Relaxed structures: HfNBr on InSe

In the stack, the two sheets are strained by up to about 3% to share a cell.

The stack (Br8Hf8In6N8Se6), relaxed in r2SCAN+rVV10:
36
Lattice="7.0783 0 0 -3.5391 6.13 0 0 0 29.3833" pbc="T T F"
Se 2.36 0 7.029
Se -1.18 2.043 7.029
Se 2.36 4.086 7.028
In 0 0 8.268
In 3.539 2.043 8.269
In 0 4.087 8.269
In 3.538 2.044 11.073
In 0.001 4.088 11.069
In -3.539 6.129 11.069
Se -1.177 2.05 12.304
Se 2.356 4.087 12.314
Se -1.178 6.124 12.31
Br 2.077 1.199 15.816
Br 5.616 1.183 15.824
Br 0.307 4.256 15.804
Br 3.856 4.258 15.81
Hf 0.31 2.213 17.803
Hf 3.849 2.213 17.804
Hf -1.46 5.278 17.802
Hf 2.079 5.279 17.803
N 0.31 0.169 18.256
N 3.847 0.169 18.256
N -1.46 3.235 18.255
N 2.079 3.236 18.255
N 0.311 2.213 19.984
N 3.849 2.213 19.984
N -1.46 5.278 19.985
N 2.08 5.279 19.984
Hf 0.31 0.17 20.437
Hf 3.849 0.17 20.437
Hf -1.459 3.235 20.437
Hf 2.08 3.235 20.437
Br 2.08 1.191 22.427
Br 5.619 1.191 22.427
Br 0.31 4.256 22.427
Br 3.849 4.256 22.427
